Relaxed structures: P-4m2 InGaAs2(001) [zincblende (100)] on Fm-3m SrO(100)

4 cells of InGaAs2(001) on 5 of SrO(100), with [010] along [01-3]; the film is strained by −1.4% and −1.4% in the plane and +1.4% along its normal. The learned potential PET-MAD placed the film on the substrate, for up to three pairs of terminations. DFT then relaxed up to 6 Å on each side of the interface, with the rest of the substrate held and the rest of the film rigid, and the same atoms of each slab alone.

The interface (32 As, 16 Ga, 16 In, 35 O and 35 Sr atoms), relaxed in r2SCAN+rVV10:
134
Lattice="3.6408 7.2816 0 -7.2816 3.6408 0 0 0 53.76" pbc="T T F"
Sr 0 0 6.842
Sr -3.641 3.641 6.842
Sr 0 3.641 6.842
Sr -3.641 7.282 6.842
Sr 0 7.282 6.842
O -1.821 1.816 6.913
O -5.462 5.457 6.913
O -1.822 5.457 6.913
O 1.819 5.457 6.913
O -1.822 9.098 6.913
O -0.001 0.001 9.394
Sr -1.82 1.822 9.392
O -3.642 3.642 9.394
O -0.001 3.642 9.394
Sr -5.461 5.463 9.392
Sr -1.82 5.463 9.392
Sr 1.821 5.463 9.392
O -3.642 7.283 9.394
O -0.001 7.283 9.394
Sr -1.82 9.104 9.392
Sr 0 0 11.974
O -1.82 1.82 11.974
Sr -3.641 3.641 11.974
Sr 0 3.641 11.974
O -5.461 5.461 11.974
O -1.82 5.461 11.974
O 1.82 5.461 11.974
Sr -3.641 7.282 11.974
Sr 0 7.282 11.974
O -1.82 9.102 11.974
O 0 0 14.548
Sr -1.82 1.82 14.548
O -3.641 3.641 14.548
O 0 3.641 14.548
Sr -5.461 5.461 14.548
Sr -1.82 5.461 14.548
Sr 1.82 5.461 14.548
O -3.641 7.282 14.548
O 0 7.282 14.548
Sr -1.82 9.102 14.548
Sr 0 0 17.123
O -1.82 1.82 17.123
Sr -3.641 3.641 17.123
Sr 0 3.641 17.123
O -5.461 5.461 17.123
O -1.82 5.461 17.123
O 1.82 5.461 17.123
Sr -3.641 7.282 17.123
Sr 0 7.282 17.123
O -1.82 9.102 17.123
Sr -1.82 1.826 19.68
O -7.28 3.64 19.688
O -3.608 3.666 19.719
O -0.03 3.661 19.738
Sr -5.445 5.46 19.682
Sr -1.82 5.46 19.699
Sr 1.806 5.462 19.684
O -3.609 7.26 19.737
O -0.032 7.254 19.721
Sr -1.821 9.093 19.681
O -1.789 1.812 22.099
O -5.409 5.463 22.092
O 1.771 5.46 22.095
O -1.85 9.105 22.102
Sr 0.001 0 22.22
Sr 0.075 3.517 22.316
Sr -3.734 3.564 22.311
Sr -3.712 7.401 22.319
Sr 0.093 7.356 22.318
O -1.823 5.452 22.71
Ga -1.818 5.436 24.568
As -2.808 3.395 25.41
As -0.812 7.455 25.429
As -6.267 5.626 25.467
As -4.661 8.803 25.481
Ga -3.64 10.854 25.644
In -0.961 2.711 27.147
In -4.439 4.511 27.126
In 0.802 6.301 27.134
In -2.677 8.1 27.16
As -0.012 4.482 28.791
As -3.628 6.324 28.792
As 1.81 8.115 28.756
As -1.804 9.984 28.757
Ga -1.819 5.406 30.157
Ga -5.46 7.226 30.157
Ga 0.002 9.047 30.157
Ga -3.639 10.867 30.157
As -2.729 3.586 31.54
As -6.37 5.406 31.54
As -0.909 7.226 31.54
As -4.549 9.047 31.54
In -0.909 2.675 33.164
In -4.549 4.496 33.164
In 0.912 6.316 33.164
In -2.729 8.137 33.164
As 0.002 4.496 34.789
As -3.639 6.316 34.789
As 1.822 8.137 34.789
As -1.819 9.957 34.789
Ga -1.819 5.406 36.171
Ga -5.46 7.226 36.171
Ga 0.002 9.047 36.171
Ga -3.639 10.867 36.171
As -2.729 3.586 37.553
As -6.37 5.406 37.553
As -0.909 7.226 37.553
As -4.549 9.047 37.553
In -0.909 2.675 39.178
In -4.549 4.496 39.178
In 0.912 6.316 39.178
In -2.729 8.137 39.178
As 0.002 4.496 40.803
As -3.639 6.316 40.803
As 1.822 8.137 40.803
As -1.819 9.957 40.803
Ga -1.819 5.406 42.185
Ga -5.46 7.226 42.185
Ga 0.002 9.047 42.185
Ga -3.639 10.867 42.185
As -2.732 3.589 43.554
As -6.372 5.407 43.554
As -0.91 7.228 43.554
As -4.552 9.05 43.554
In -0.91 2.676 45.196
In -4.552 4.496 45.199
In 0.909 6.316 45.199
In -2.731 8.137 45.196
As -0.232 4.61 46.907
As -3.406 6.2 46.907
As 2.055 8.021 46.907
As -2.052 10.071 46.907
Ga -5.46 7.226 46.954
Ga 0.001 9.046 46.954

The strained slab of P-4m2 InGaAs2(001) [zincblende (100)] alone (32 As, 16 Ga and 16 In atoms), relaxed in r2SCAN+rVV10:
64
Lattice="3.6408 7.2816 0 -7.2816 3.6408 0 0 0 35.84" pbc="T T F"
Ga -1.82 5.402 7.106
Ga -3.64 10.863 7.106
As -2.851 3.341 7.167
As -6.251 5.643 7.166
As -0.79 7.463 7.166
As -4.671 8.803 7.167
In -0.91 2.672 8.888
In -4.55 4.493 8.889
In 0.911 6.314 8.889
In -2.73 8.133 8.888
As 0 4.493 10.524
As -3.64 6.314 10.524
As 1.821 8.134 10.524
As -1.82 9.954 10.524
Ga -1.819 5.405 11.907
Ga -5.46 7.226 11.907
Ga 0.001 9.046 11.907
Ga -3.639 10.867 11.907
As -2.729 3.585 13.289
As -6.37 5.405 13.289
As -0.909 7.226 13.289
As -4.55 9.046 13.289
In -0.909 2.675 14.913
In -4.55 4.495 14.913
In 0.912 6.316 14.913
In -2.729 8.136 14.913
As 0.001 4.495 16.538
As -3.639 6.316 16.538
As 1.822 8.136 16.538
As -1.819 9.956 16.538
Ga -1.819 5.405 17.92
Ga -5.46 7.226 17.92
Ga 0.001 9.046 17.92
Ga -3.639 10.867 17.92
As -2.729 3.585 19.302
As -6.37 5.405 19.302
As -0.909 7.226 19.302
As -4.55 9.046 19.302
In -0.909 2.675 20.927
In -4.55 4.495 20.927
In 0.912 6.316 20.927
In -2.729 8.136 20.927
As 0.001 4.495 22.552
As -3.639 6.316 22.552
As 1.822 8.136 22.552
As -1.819 9.956 22.552
Ga -1.819 5.405 23.934
Ga -5.46 7.226 23.934
Ga 0.001 9.046 23.934
Ga -3.639 10.867 23.934
As -2.732 3.588 25.303
As -6.372 5.406 25.303
As -0.91 7.227 25.303
As -4.552 9.049 25.303
In -0.91 2.675 26.945
In -4.553 4.495 26.948
In 0.909 6.316 26.948
In -2.731 8.136 26.945
As -0.232 4.609 28.656
As -3.406 6.2 28.656
Ga -5.46 7.225 28.703
As 2.055 8.02 28.656
Ga 0.001 9.046 28.703
As -2.052 10.071 28.656

The interface (32 As, 16 Ga, 16 In, 35 O and 35 Sr atoms), relaxed in r2SCAN+rVV10:
134
Lattice="3.6408 7.2816 0 -7.2816 3.6408 0 0 0 53.76" pbc="T T F"
Sr 0 0 6.952
O -1.821 1.816 7.023
Sr -3.641 3.641 6.952
Sr 0 3.641 6.952
O -5.462 5.457 7.023
O -1.822 5.457 7.023
O 1.819 5.457 7.023
Sr -3.641 7.282 6.952
Sr 0 7.282 6.952
O -1.822 9.098 7.023
O -0.001 0.001 9.504
Sr -1.82 1.822 9.502
O -3.642 3.642 9.504
O -0.001 3.642 9.504
Sr -5.461 5.463 9.502
Sr -1.82 5.463 9.502
Sr 1.821 5.463 9.502
O -3.642 7.283 9.504
O -0.001 7.283 9.504
Sr -1.82 9.104 9.502
Sr 0 0 12.084
O -1.82 1.82 12.084
Sr -3.641 3.641 12.084
Sr 0 3.641 12.084
O -5.461 5.461 12.084
O -1.82 5.461 12.084
O 1.82 5.461 12.084
Sr -3.641 7.282 12.084
Sr 0 7.282 12.084
O -1.82 9.102 12.084
O 0 0 14.658
Sr -1.82 1.82 14.658
O -3.641 3.641 14.658
O 0 3.641 14.658
Sr -5.461 5.461 14.658
Sr -1.82 5.461 14.658
Sr 1.82 5.461 14.658
O -3.641 7.282 14.658
O 0 7.282 14.658
Sr -1.82 9.102 14.658
Sr 0 0 17.233
O -1.82 1.82 17.233
Sr -3.641 3.641 17.233
Sr 0 3.641 17.233
O -5.461 5.461 17.233
O -1.82 5.461 17.233
O 1.82 5.461 17.233
Sr -3.641 7.282 17.233
Sr 0 7.282 17.233
O -1.82 9.102 17.233
Sr -1.837 1.826 19.757
O -3.643 3.64 19.837
O -0.022 3.667 19.814
Sr -5.448 5.455 19.756
Sr -1.817 5.468 19.842
Sr 1.818 5.462 19.797
O -3.59 7.285 19.845
O -0.052 7.277 19.848
Sr -1.825 9.093 19.839
O -3.619 10.896 19.812
O -1.804 1.813 22.122
O -5.478 5.468 22.12
O 1.821 5.462 22.207
Sr -0.067 0.102 22.348
Sr 0.066 3.54 22.352
Sr -3.646 3.638 22.424
Sr -3.774 7.272 22.469
Sr 0.134 7.289 22.485
O -1.838 5.431 22.61
O -1.812 9.124 22.615
In -1.596 5.103 24.773
In -2.086 9.438 24.775
As -2.067 2.591 25.409
As -5.278 4.658 25.421
As -3.753 7.694 25.645
As 0.128 6.786 25.652
Ga -0.033 1.788 26.823
Ga -3.663 3.623 27.02
Ga 1.81 5.412 26.979
Ga -1.812 7.251 27.172
As 0.863 3.575 28.335
As 2.741 7.265 28.332
As -2.744 5.398 28.454
As -0.917 9.118 28.455
In -0.925 4.518 30.021
In -4.566 6.339 30.021
In 0.895 8.159 30.021
In -2.745 9.979 30.021
As -1.835 2.698 31.646
As -5.476 4.518 31.646
As -0.015 6.339 31.646
As -3.655 8.159 31.646
Ga -0.015 1.788 33.028
Ga -3.656 3.608 33.028
Ga 1.806 5.428 33.028
Ga -1.835 7.249 33.028
As 0.895 3.608 34.41
As -2.745 5.428 34.41
As 2.716 7.249 34.41
As -0.925 9.069 34.41
In -0.925 4.518 36.035
In -4.566 6.339 36.035
In 0.895 8.159 36.035
In -2.745 9.979 36.035
As -1.835 2.698 37.659
As -5.476 4.518 37.659
As -0.015 6.339 37.659
As -3.655 8.159 37.659
Ga -0.015 1.788 39.041
Ga -3.656 3.608 39.041
Ga 1.806 5.428 39.041
Ga -1.835 7.249 39.041
As 0.895 3.608 40.424
As -2.745 5.428 40.424
As 2.716 7.249 40.424
As -0.925 9.069 40.424
In -0.925 4.518 42.048
In -4.566 6.339 42.048
In 0.895 8.159 42.048
In -2.745 9.979 42.048
As -1.838 2.683 43.666
As -5.465 4.532 43.668
As -0.004 6.352 43.668
As -3.658 8.144 43.666
Ga -0.013 1.787 45.081
Ga -3.65 3.604 45.083
Ga 1.811 5.425 45.083
Ga -1.834 7.249 45.081
As 0.519 3.796 46.544
As -2.359 5.239 46.545
As 3.103 7.06 46.545
As -1.302 9.258 46.544
In -4.564 6.329 46.831
In 0.897 8.149 46.831

The strained slab of P-4m2 InGaAs2(001) [zincblende (100)] alone (32 As, 16 Ga and 16 In atoms), relaxed in r2SCAN+rVV10:
64
Lattice="3.6408 7.2816 0 -7.2816 3.6408 0 0 0 35.84" pbc="T T F"
In -0.929 4.519 7.064
In -2.748 9.98 7.065
As -2.037 2.304 7.393
As -5.283 4.914 7.393
As 0.178 6.734 7.393
As -3.857 7.765 7.393
Ga -0.019 1.788 8.869
Ga -3.66 3.608 8.87
Ga 1.801 5.429 8.87
Ga -1.84 7.248 8.87
As 0.878 3.615 10.284
As -2.737 5.421 10.284
As 2.725 7.242 10.284
As -0.943 9.076 10.284
In -0.93 4.517 11.905
In -4.571 6.338 11.905
In 0.89 8.158 11.905
In -2.75 9.979 11.905
As -1.84 2.697 13.53
As -5.481 4.517 13.53
As -0.02 6.338 13.53
As -3.66 8.158 13.53
Ga -0.02 1.787 14.912
Ga -3.66 3.607 14.912
Ga 1.801 5.428 14.912
Ga -1.84 7.248 14.912
As 0.89 3.607 16.294
As -2.75 5.428 16.294
As 2.711 7.248 16.294
As -0.93 9.068 16.294
In -0.93 4.517 17.919
In -4.571 6.338 17.919
In 0.89 8.158 17.919
In -2.75 9.979 17.919
As -1.84 2.697 19.544
As -5.481 4.517 19.544
As -0.02 6.338 19.544
As -3.66 8.158 19.544
Ga -0.02 1.787 20.926
Ga -3.66 3.607 20.926
Ga 1.801 5.428 20.926
Ga -1.84 7.248 20.926
As 0.89 3.607 22.308
As -2.75 5.428 22.308
As 2.711 7.248 22.308
As -0.93 9.068 22.308
In -0.93 4.517 23.933
In -4.571 6.338 23.933
In 0.89 8.158 23.933
In -2.75 9.979 23.933
As -1.843 2.682 25.55
As -5.47 4.531 25.552
As -0.009 6.351 25.552
As -3.663 8.143 25.55
Ga -0.018 1.786 26.965
Ga -3.655 3.603 26.967
Ga 1.806 5.424 26.967
Ga -1.839 7.248 26.965
As 0.514 3.796 28.428
As -2.364 5.239 28.429
As 3.098 7.059 28.429
As -1.307 9.257 28.428
In -4.569 6.328 28.715
In 0.892 8.149 28.715
